Relaxed structures: Pnma HfSi(001) on Fd-3m C(111)

2 cells of HfSi(001) on 9 of C(111), with [1-10] along [10-1]; the film is strained by +0.4% and −4.6% in the plane and +0.9% along its normal. The learned potential PET-MAD placed the film on the substrate, for up to three pairs of terminations. DFT then relaxed up to 6 Å on each side of the interface, with the rest of the substrate held and the rest of the film rigid, and the same atoms of each slab alone.

The strained slab of Pnma HfSi(001) alone (20 Hf and 20 Si atoms), relaxed in r2SCAN+rVV10:
40
Lattice="7.5494 0 0 -3.7747 6.5379 0 0 0 25.6" pbc="T T F"
Si 1.239 0.724 6.858
Si -0.648 3.993 6.858
Hf 6.322 1.478 7
Hf 4.435 4.747 7
Si 4.001 2.317 7.986
Si 2.114 5.586 7.987
Hf 1.417 3.005 8.2
Hf -0.47 6.274 8.2
Hf 0.442 0.257 9.535
Si 5.438 0.964 9.545
Hf -1.445 3.526 9.535
Si 3.55 4.232 9.545
Hf 3.288 1.9 10.789
Si 0.732 2.604 10.769
Hf 1.4 5.169 10.79
Si -1.155 5.873 10.769
Hf 6.17 1.389 12.148
Hf 4.283 4.658 12.148
Si 1.175 0.681 12.207
Si -0.712 3.95 12.207
Si 4.006 2.316 13.394
Si 2.119 5.585 13.394
Hf 1.452 3.023 13.454
Hf -0.435 6.292 13.454
Hf 0.439 0.258 14.779
Si 5.439 0.965 14.815
Hf -1.448 3.527 14.779
Si 3.551 4.234 14.815
Si 0.707 2.591 16.036
Si -1.181 5.86 16.036
Hf 3.267 1.89 16.055
Hf 1.379 5.159 16.055
Hf 6.144 1.37 17.401
Hf 4.257 4.639 17.401
Si 1.146 0.664 17.584
Si -0.741 3.933 17.584
Hf 1.587 3.097 18.578
Hf -0.301 6.366 18.578
Si 4.059 2.345 18.695
Si 2.172 5.613 18.695
